Relaxed point defects in AgNO3 (R3c)

Each is one defect in a periodic cell, named by the atoms that it adds and removes. Nearby atoms may have rearranged, and its site needn't be the most stable one. Unless it was free, the lattice is the bulk crystal's, which may come from another functional.

One Ag vacancy (Ag11N12O36, charge -1), loosely relaxed in r2SCAN:
59
Lattice="-2.5767 -7.4383 5.4648 -7.7301 1.4877 5.4648 -7.7301 -1.4877 -5.4648" pbc="T T T"
O -9.474 -4.96 -1.75
O -3.857 -1.272 -1.753
O -11.971 -0.553 -1.792
O -7.304 -2.678 -1.687
N -7.714 -1.48 -1.698
O -8.953 -1.234 -1.708
O -6.88 -0.526 -1.709
Ag -7.725 -4.459 -0.002
O -3.926 -2.69 0.932
N -7.716 -7.406 1.008
O -11.688 -7.197 0.998
O -8.535 -6.43 1.029
O -10.689 -4.161 0.953
O -5.538 -4.169 0.976
N -10.297 -2.959 0.974
N -5.16 -2.963 0.984
O -14.19 -2.802 1.031
O -9.06 -2.695 0.992
O -11.145 -2.021 0.951
O -6.011 -2.029 1.014
Ag -10.322 -5.993 2.643
Ag -12.926 -1.484 2.634
Ag -2.526 -1.455 2.637
Ag -5.113 -5.97 2.783
Ag -7.743 -1.439 2.829
O -3.828 -4.138 3.638
O -6.317 0.26 3.638
O -9.493 0.873 3.638
O -12.471 -5.66 3.69
O -7.328 -5.677 3.699
N -12.885 -4.463 3.708
N -7.739 -4.481 3.691
N -2.587 -4.419 3.662
O -14.128 -4.227 3.709
O -8.981 -4.238 3.683
O -12.059 -3.505 3.702
O -6.905 -3.529 3.666
O -9.968 -1.256 3.661
O -4.686 -1.21 3.715
N -10.345 -0.041 3.679
N -5.094 -0.009 3.684
Ag -5.149 -3.017 5.431
Ag -12.919 -7.403 5.474
Ag -7.739 -7.433 5.473
Ag -10.298 -2.968 5.469
O -10.702 -7.153 6.426
N -10.326 -5.946 6.417
O -14.195 -5.651 6.428
O -9.094 -5.667 6.4
O -11.184 -5.017 6.397
O -6.038 -5 6.405
O -8.134 -2.724 6.403
O -15.854 -7.096 6.473
O -5.61 -7.147 6.465
N -5.181 -5.947 6.453
N -7.719 -1.515 6.47
O -8.519 -0.559 6.487
Ag -7.758 -4.491 8.205
O -9.948 -4.125 9.073

One interstitial Ag atom (Ag13N12O36, charge +1), loosely relaxed in r2SCAN:
61
Lattice="-2.5767 -7.4383 5.4648 -7.7301 1.4877 5.4648 -7.7301 -1.4877 -5.4648" pbc="T T T"
O -3.547 -1.26 -1.889
O -8.855 -1.241 -1.882
O -12.037 -0.686 -1.924
O -7.165 -2.644 -1.803
N -7.613 -1.461 -1.846
O -9.685 -4.822 -1.484
Ag -7.654 -4.359 -0.113
O -11.145 -1.911 0.842
O -8.223 0.113 0.786
N -7.653 -7.318 0.916
O -11.689 -7.163 0.883
N -10.371 -2.915 0.937
O -9.122 -2.757 0.851
O -14.157 -2.596 0.94
O -5.836 -1.974 0.894
O -8.455 -6.352 0.993
N -5.065 -2.975 0.983
O -3.807 -2.78 0.952
O -10.875 -4.061 1.14
O -5.543 -4.135 1.075
Ag -7.586 -1.583 2.448
Ag -12.807 -1.27 2.491
Ag -10.408 -6.028 2.56
Ag -5.104 -5.898 2.633
Ag -2.584 -1.401 2.693
O -12.673 -5.568 3.509
O -9.379 -7.923 3.578
O -7.241 -5.721 3.68
O -14.628 -4.604 3.734
N -7.779 -4.581 3.734
N -13.366 -4.54 3.701
O -7.067 -3.546 3.705
O -4.77 -1.334 3.677
N -5.159 -0.132 3.651
N -10.028 0.102 3.655
O -6.393 0.141 3.687
O -2.258 -5.508 3.783
O -9.049 -4.509 3.82
O -3.978 -4.149 3.813
Ag -10.727 -2.901 3.812
O -9.493 -1.055 3.764
N -2.723 -4.33 3.878
O -12.831 -3.4 3.896
Ag -7.636 -7.496 5.249
Ag -12.949 -7.394 5.179
Ag -17.98 -7.387 5.429
Ag -5.28 -2.997 5.48
O -11.183 -5.174 6.243
O -5.524 -7.202 6.314
O -15.818 -7.021 6.263
N -10.363 -6.145 6.311
N -5.189 -5.982 6.355
O -9.121 -5.931 6.417
O -14.132 -5.639 6.394
O -6.068 -5.077 6.373
O -8.005 -2.617 6.412
Ag -10.174 -3.163 6.489
N -7.656 -1.396 6.458
O -8.52 -0.486 6.523
Ag -8.004 -4.748 8.053
O -11.855 -6.325 9.095

O in place of one Ag atom (Ag11N12O37, charge +1), loosely relaxed in r2SCAN:
60
Lattice="-2.5767 -7.4383 5.4648 -7.7301 1.4877 5.4648 -7.7301 -1.4877 -5.4648" pbc="T T T"
O -8.871 -1.238 -1.907
N -7.63 -1.371 -1.772
O -4.039 -1.446 -1.811
O -12.112 -0.455 -1.673
O -9.568 -4.83 -1.62
O -7.11 -2.49 -1.537
Ag -10.219 -0.128 -0.207
Ag -5.164 -0.059 -0.192
Ag -7.675 -4.313 -0.091
O -9.591 -8.576 0.75
O -13.553 -0.009 0.803
O -11.879 -7.097 0.879
O -8.27 -6.41 0.948
O -3.807 -2.84 0.921
O -11.135 -2.044 0.856
O -8.162 0.19 0.933
N -7.458 -7.303 1.043
O -10.824 -4.195 1.048
O -5.516 -4.209 0.975
N -10.345 -3.024 0.987
N -5.065 -3.028 1.002
O -9.099 -2.829 1.03
O -14.072 -2.953 1.125
O -5.842 -2.043 1.083
O -15.983 -1.969 1.489
Ag -10.399 -5.997 2.517
Ag -12.941 -1.544 2.486
Ag -2.596 -1.395 2.478
Ag -7.772 -1.484 2.722
Ag -4.943 -5.999 2.828
O -10.059 -1.317 3.526
O -9.443 -7.784 3.592
O -7.226 -5.696 3.611
O -6.979 -3.524 3.622
O -12.487 -5.629 3.737
N -12.989 -4.472 3.742
N -7.731 -4.536 3.655
O -8.989 -4.397 3.711
N -2.637 -4.307 3.709
O -3.899 -4.095 3.691
O -12.224 -3.46 3.674
O -4.602 -1.146 3.709
N -10.487 -0.144 3.697
N -5.134 0.01 3.735
O -6.374 0.145 3.697
O -14.244 -4.318 3.805
O -9.72 0.811 3.9
Ag -10.334 -3.104 5.296
Ag -5.195 -2.921 5.256
O -8.191 -2.591 6.33
N -10.301 -6.058 6.416
O -9.052 -5.849 6.388
O -11.104 -5.085 6.442
O -6.17 -4.776 6.436
N -5.372 -5.778 6.46
O -5.877 -6.941 6.583
O -13.974 -5.772 6.584
N -7.64 -1.506 6.626
Ag -7.894 -4.508 8.083
O -9.968 -3.997 9.013

O in place of one Ag atom (Ag11N12O37, charge -1), loosely relaxed in r2SCAN:
60
Lattice="-2.5767 -7.4383 5.4648 -7.7301 1.4877 5.4648 -7.7301 -1.4877 -5.4648" pbc="T T T"
O -9.415 -4.872 -1.83
O -7.18 -2.577 -1.792
O -3.914 -1.357 -1.778
O -8.985 -1.339 -1.77
N -7.727 -1.438 -1.678
O -12.106 -0.459 -1.591
O -7.036 -0.406 -1.487
Ag -7.604 -4.282 -0.255
Ag -10.232 -0.052 -0.125
Ag -5.205 -0.125 -0.007
O -11.976 -7.097 0.642
O -5.443 -4.263 0.935
O -10.699 -4.201 0.869
N -10.281 -3.009 0.937
O -3.863 -2.743 0.854
O -11.114 -2.055 0.922
N -5.088 -3.053 0.958
O -9.042 -2.765 0.991
O -5.961 -2.141 1.048
O -9.568 -8.093 1.095
N -7.482 -7.144 1.142
O -8.099 -6.075 1.099
O -14.204 -2.848 1.065
O -8.218 0.226 1.141
Ag -10.305 -6.184 2.274
Ag -2.541 -1.422 2.454
Ag -12.852 -1.6 2.584
Ag -4.959 -5.977 2.938
Ag -7.744 -1.537 2.882
O -3.8 -3.993 3.514
O -12.318 -5.789 3.586
N -2.569 -4.295 3.593
O -12.009 -3.621 3.636
O -6.913 -3.628 3.607
O -10.003 -1.327 3.61
N -12.785 -4.616 3.691
N -7.708 -4.615 3.693
O -8.953 -4.438 3.669
O -4.644 -1.143 3.726
N -10.397 -0.121 3.711
O -6.384 0.193 3.691
O -7.225 -5.783 3.783
O -14.03 -4.446 3.842
N -5.146 0.022 3.77
O -9.568 0.806 3.819
Ag -5.163 -2.972 5.326
Ag -10.288 -3.099 5.369
N -5.443 -5.789 6.402
O -11.185 -5.062 6.423
O -6.256 -4.806 6.444
O -8.196 -2.707 6.376
N -7.741 -1.515 6.436
O -8.499 -0.535 6.381
N -10.364 -6.025 6.51
O -9.126 -5.794 6.478
O -5.89 -6.956 6.641
O -15.958 -6.838 6.635
O -13.977 -5.821 6.656
Ag -7.843 -4.484 8.194
O -9.958 -4.013 9.065

O in place of one N atom (Ag12N11O37, charge +1, atomic moments summing to 1.8 μB), loosely relaxed in r2SCAN:
60
Lattice="-2.5767 -7.4383 5.4648 -7.7301 1.4877 5.4648 -7.7301 -1.4877 -5.4648" pbc="T T T"
O -7.972 -1.806 -2.187
O -9.608 -4.963 -1.779
O -3.913 -1.257 -1.764
O -9.235 -1.811 -1.71
O -7.13 -2.615 -1.535
Ag -7.725 -4.499 -0.307
Ag -10.116 -0.171 -0.329
N -7.64 -7.491 0.946
O -5.659 -4.029 0.907
O -11.028 -2.109 0.924
O -8.351 -6.429 0.966
N -5.138 -2.886 0.995
O -14.204 -2.794 1.007
O -3.853 -2.808 1.01
O -5.832 -1.843 1.049
O -11.831 -7.38 1.119
O -10.787 -4.276 1.099
N -10.264 -3.098 1.072
O -9.02 -2.962 1.163
Ag -5.132 -5.939 2.426
Ag -2.731 -1.529 2.481
Ag -10.088 -5.859 2.593
Ag -12.855 -1.515 2.599
Ag -7.751 -1.395 2.669
O -12.295 -5.698 3.566
O -14.642 -7.898 3.738
O -7.097 -5.496 3.663
N -12.782 -4.528 3.65
N -2.648 -4.482 3.738
O -14.038 -4.377 3.697
N -7.592 -4.33 3.726
O -12.02 -3.522 3.664
O -6.836 -3.321 3.715
O -9.918 -1.116 3.701
N -10.382 0.06 3.74
O -3.901 -4.319 3.764
O -8.849 -4.184 3.784
O -4.647 -1.148 3.765
N -5.119 0.029 3.786
O -6.361 0.207 3.835
O -9.506 -7.204 3.983
Ag -7.831 -7.233 5.175
Ag -10.292 -2.964 5.334
Ag -2.623 -7.403 5.402
Ag -5.127 -2.976 5.425
O -5.867 -7.168 6.343
O -14.112 -5.913 6.333
O -11.126 -4.965 6.34
N -5.343 -5.999 6.441
O -6.087 -4.983 6.385
O -15.931 -7.132 6.458
N -10.386 -5.977 6.515
O -8.205 -2.651 6.476
N -7.725 -1.484 6.502
O -8.497 -0.475 6.536
O -10.916 -7.127 6.586
O -9.132 -5.845 6.61
Ag -7.784 -4.445 8.122
O -9.891 -4.164 9.209
O -12.186 -6.381 9.253

O in place of one N atom (Ag12N11O37, charge -1), loosely relaxed in r2SCAN:
60
Lattice="-2.5767 -7.4383 5.4648 -7.7301 1.4877 5.4648 -7.7301 -1.4877 -5.4648" pbc="T T T"
Ag -7.714 -1.482 -5.325
Ag -10.03 -2.794 -2.657
O -3.746 -1.251 -1.881
O -11.987 -0.552 -1.884
O -9.514 -5.031 -1.772
O -7.611 -2.813 -1.704
O -8.981 -0.92 -1.713
O -6.648 -0.679 -1.744
O -7.749 -1.471 -1.189
Ag -7.707 -4.39 0.016
Ag -10.316 -0.057 -0.006
N -7.656 -7.393 0.835
O -11.724 -7.152 0.836
O -8.507 -6.461 0.894
O -14.249 -2.7 0.919
O -5.481 -4.176 1.026
O -10.786 -4.216 1.101
N -10.404 -3.008 1.108
N -5.075 -2.977 1.081
O -9.166 -2.743 1.104
O -3.837 -2.724 1.059
O -11.25 -2.072 1.074
O -5.914 -2.03 1.115
Ag -5.139 -6.014 2.714
Ag -7.693 -1.501 2.723
Ag -10.308 -6.281 2.787
Ag -15.466 -5.932 2.778
Ag -13.211 -1.301 2.791
O -7.33 -5.717 3.603
O -12.471 -5.521 3.625
N -12.905 -4.34 3.644
O -14.158 -4.127 3.589
N -7.774 -4.533 3.676
N -2.624 -4.482 3.705
O -9.021 -4.336 3.697
O -3.864 -4.232 3.709
O -6.967 -3.558 3.711
O -12.116 -3.354 3.706
O -9.861 -1.24 3.695
O -4.627 -1.214 3.72
N -10.248 -0.036 3.663
N -5.072 -0.031 3.679
O -6.315 0.193 3.718
O -9.392 0.899 3.689
Ag -7.755 -7.456 5.394
Ag -10.322 -2.989 5.408
Ag -5.167 -2.977 5.449
O -15.761 -7.111 6.224
O -5.59 -7.166 6.341
N -5.224 -5.954 6.337
O -14.147 -5.638 6.296
O -6.087 -5.03 6.349
O -8.616 -0.589 6.312
O -11.141 -4.984 6.444
O -8.116 -2.716 6.402
N -7.749 -1.506 6.373
O -10.687 -7.123 6.525
N -10.292 -5.925 6.498
O -9.055 -5.66 6.49
O -9.959 -4.201 9.156

O in place of one N atom (Ag12N11O37, charge +2, atomic moments summing to 0.9 μB), loosely relaxed in r2SCAN:
60
Lattice="-2.5767 -7.4383 5.4648 -7.7301 1.4877 5.4648 -7.7301 -1.4877 -5.4648" pbc="T T T"
O -7.999 -1.764 -2.094
O -9.608 -4.941 -1.75
O -9.266 -1.852 -1.655
O -3.983 -1.302 -1.744
O -7.151 -2.65 -1.531
Ag -7.713 -4.491 -0.304
Ag -10.178 -0.165 -0.32
O -5.648 -4.034 0.894
O -11.043 -2.132 0.921
N -7.675 -7.435 0.977
O -8.35 -6.331 0.998
N -5.113 -2.897 0.987
O -3.825 -2.839 1.03
O -5.797 -1.851 1.023
O -11.828 -7.436 1.14
O -10.879 -4.306 1.141
N -10.317 -3.138 1.105
O -14.161 -2.828 1.058
O -9.077 -3.052 1.235
Ag -5.087 -5.917 2.392
Ag -10.086 -5.879 2.519
Ag -2.71 -1.523 2.467
Ag -12.934 -1.501 2.59
Ag -7.775 -1.374 2.599
O -12.193 -5.707 3.575
O -9.956 -1.115 3.645
O -7.021 -5.459 3.672
N -12.733 -4.554 3.669
N -7.575 -4.319 3.743
O -12.015 -3.52 3.654
O -6.868 -3.274 3.717
O -4.645 -1.131 3.729
N -10.439 0.048 3.725
O -14.694 -7.873 3.761
O -13.991 -4.469 3.765
N -2.631 -4.473 3.762
O -3.888 -4.335 3.8
O -8.834 -4.236 3.827
N -5.145 0.033 3.777
O -6.393 0.174 3.826
O -9.368 -7.179 3.876
Ag -7.798 -7.201 5.148
Ag -10.27 -2.951 5.293
Ag -5.132 -2.96 5.358
O -5.901 -7.163 6.349
O -14.15 -5.892 6.347
O -11.082 -4.966 6.338
O -6.055 -4.97 6.405
O -10.888 -7.146 6.473
O -16.011 -7.043 6.508
N -10.356 -5.994 6.459
N -5.341 -6.004 6.455
O -8.21 -2.616 6.489
N -7.694 -1.469 6.543
O -9.097 -5.878 6.563
O -8.424 -0.432 6.598
Ag -7.787 -4.432 8.071
O -12.269 -6.378 9.247
O -9.852 -4.146 9.214
Ag -10.381 -5.92 10.785

Ag in place of one O atom (Ag13N12O35, charge +1), loosely relaxed in r2SCAN:
60
Lattice="-2.5767 -7.4383 5.4648 -7.7301 1.4877 5.4648 -7.7301 -1.4877 -5.4648" pbc="T T T"
O -12.142 -0.566 -1.977
O -9.453 -5.007 -1.781
O -7.409 -2.727 -1.833
N -7.818 -1.537 -1.758
O -9.067 -1.294 -1.786
O -3.794 -1.276 -1.749
O -6.997 -0.58 -1.652
Ag -7.712 -4.479 -0.067
Ag -12.808 -4.439 0.084
Ag -5.143 -0.021 0.079
O -5.544 -4.177 0.925
O -10.568 -4.036 0.902
N -7.753 -7.398 0.977
O -11.625 -7.122 0.956
O -8.589 -6.451 0.997
N -5.161 -2.977 0.973
N -10.21 -2.84 0.958
O -3.927 -2.7 0.955
O -14.162 -2.642 0.99
O -8.942 -2.594 0.997
O -6.013 -2.037 1.013
O -11.034 -1.892 0.961
Ag -8.279 -0.52 1.11
Ag -2.632 -1.526 2.648
Ag -10.275 -5.953 2.698
Ag -5.095 -5.999 2.727
Ag -12.919 -1.458 2.746
Ag -7.673 -1.775 3.503
O -12.428 -5.655 3.639
O -12.007 -3.506 3.631
N -5.229 -0.033 3.624
O -6.478 0.205 3.629
O -9.419 0.808 3.602
O -7.345 -5.892 3.677
N -7.641 -4.669 3.679
N -12.843 -4.451 3.653
N -2.554 -4.473 3.715
O -8.844 -4.287 3.652
O -14.084 -4.218 3.66
O -3.795 -4.235 3.733
O -6.706 -3.808 3.678
O -4.808 -1.217 3.723
N -10.304 -0.09 3.706
O -9.95 -1.312 3.751
Ag -13.153 -7.334 5.154
Ag -2.599 -7.387 5.408
Ag -10.3 -3.005 5.543
O -5.498 -7.122 6.324
O -9.091 -5.57 6.322
O -15.878 -7.112 6.42
N -5.129 -5.915 6.391
O -14.241 -5.65 6.405
O -11.165 -4.99 6.419
O -5.987 -4.984 6.392
O -8.057 -2.625 6.368
N -7.673 -1.417 6.444
O -8.522 -0.484 6.45
N -10.297 -5.9 6.452
Ag -7.754 -4.4 8.066
O -9.87 -4.184 9.153

N in place of one O atom (Ag12N13O35, charge +1), loosely relaxed in r2SCAN:
60
Lattice="-2.5767 -7.4383 5.4648 -7.7301 1.4877 5.4648 -7.7301 -1.4877 -5.4648" pbc="T T T"
O -8.937 -1.256 -1.777
O -9.611 -4.995 -1.745
N -7.685 -1.405 -1.678
O -3.763 -1.406 -1.708
O -7.179 -2.56 -1.639
Ag -7.733 -4.503 -0.217
O -11.638 -7.218 0.938
O -9.052 -2.882 0.868
O -10.844 -4.129 1.031
O -5.682 -4.021 1.024
N -10.305 -2.996 1.008
O -14.185 -2.899 1.042
N -5.087 -2.916 1.046
O -3.825 -2.853 0.956
N -7.713 -7.443 1.067
O -8.446 -6.417 1.089
O -11.014 -1.947 1.113
O -5.731 -1.821 1.143
N -8.481 0.147 1.097
Ag -7.7 -1.368 2.337
Ag -5.188 -5.972 2.535
Ag -10.34 -5.915 2.628
Ag -12.896 -1.532 2.612
Ag -2.491 -1.481 2.555
O -12.502 -5.717 3.639
O -3.918 -4.31 3.634
O -9.003 -4.118 3.568
O -7.026 -3.169 3.57
N -12.998 -4.561 3.718
N -2.661 -4.496 3.659
O -14.262 -4.425 3.74
N -7.751 -4.221 3.651
O -9.507 1.01 3.73
O -9.515 -7.816 3.829
O -7.201 -5.341 3.814
O -12.252 -3.545 3.757
O -9.69 -1.171 3.78
N -10.235 -0.027 3.762
O -4.422 -1.095 3.932
N -5.009 0.021 3.928
O -6.262 0.094 3.862
O -14.629 -7.825 3.967
Ag -7.641 -7.336 5.242
Ag -5.18 -3.01 5.244
Ag -10.357 -3.074 5.317
Ag -12.821 -7.454 5.387
O -11.115 -5.129 6.157
O -8.223 -2.698 6.391
O -15.947 -7.11 6.51
O -5.639 -7.078 6.492
N -10.453 -6.177 6.503
N -5.156 -5.905 6.468
O -14.173 -5.819 6.518
O -5.933 -4.905 6.488
N -7.713 -1.54 6.463
O -8.454 -0.518 6.477
O -9.201 -6.106 6.77
Ag -7.827 -4.543 7.987
O -9.936 -4.187 9.066
Ag -10.298 -5.954 10.802

N in place of one O atom (Ag12N13O35, charge -1), loosely relaxed in r2SCAN:
60
Lattice="-2.5767 -7.4383 5.4648 -7.7301 1.4877 5.4648 -7.7301 -1.4877 -5.4648" pbc="T T T"
Ag -7.764 -1.478 -5.427
Ag -10.288 -2.981 -2.723
O -7.343 -2.689 -1.775
N -7.721 -1.48 -1.776
O -8.95 -1.2 -1.803
O -6.859 -0.55 -1.777
O -9.499 -5.014 -1.726
O -3.837 -1.276 -1.677
O -11.979 -0.493 -1.555
Ag -7.71 -4.492 0.002
Ag -10.202 0.006 0.205
O -9.146 -2.79 0.85
O -5.881 -2.089 0.776
O -5.482 -4.238 0.855
N -5.06 -3.039 0.888
N -7.815 -7.418 1.013
O -11.676 -7.16 1.002
O -8.666 -6.48 1.007
O -10.776 -4.251 0.986
N -10.378 -3.05 0.955
O -3.823 -2.815 1.011
O -14.184 -2.69 0.982
O -11.218 -2.105 1.002
N -8.22 0.284 1.068
Ag -7.634 -1.319 2.469
Ag -5.064 -6.043 2.577
Ag -12.871 -1.5 2.784
Ag -10.339 -5.944 2.861
O -8.912 -4.133 3.517
O -6.877 -3.325 3.522
O -7.198 -5.497 3.625
N -7.662 -4.327 3.554
O -12.086 -3.596 3.635
O -12.57 -5.731 3.65
N -12.945 -4.526 3.655
O -14.183 -4.25 3.659
O -3.844 -4.242 3.721
N -2.603 -4.48 3.76
O -9.874 -1.194 3.788
O -4.67 -1.159 3.766
N -10.316 -0.013 3.823
N -5.08 0.041 3.865
O -6.319 0.268 3.871
O -9.517 0.967 3.856
Ag -10.23 -3.081 5.372
Ag -5.21 -2.985 5.38
Ag -7.784 -7.326 5.485
O -14.314 -5.661 6.396
O -6.027 -4.991 6.411
O -11.127 -4.923 6.377
O -8.068 -2.675 6.365
N -7.691 -1.473 6.443
O -15.93 -7.134 6.533
O -5.582 -7.133 6.491
N -10.355 -6.004 6.484
N -5.182 -5.932 6.464
O -9.052 -5.699 6.49
O -8.543 -0.539 6.492
Ag -7.803 -4.514 8.141
O -9.919 -4.187 9.249
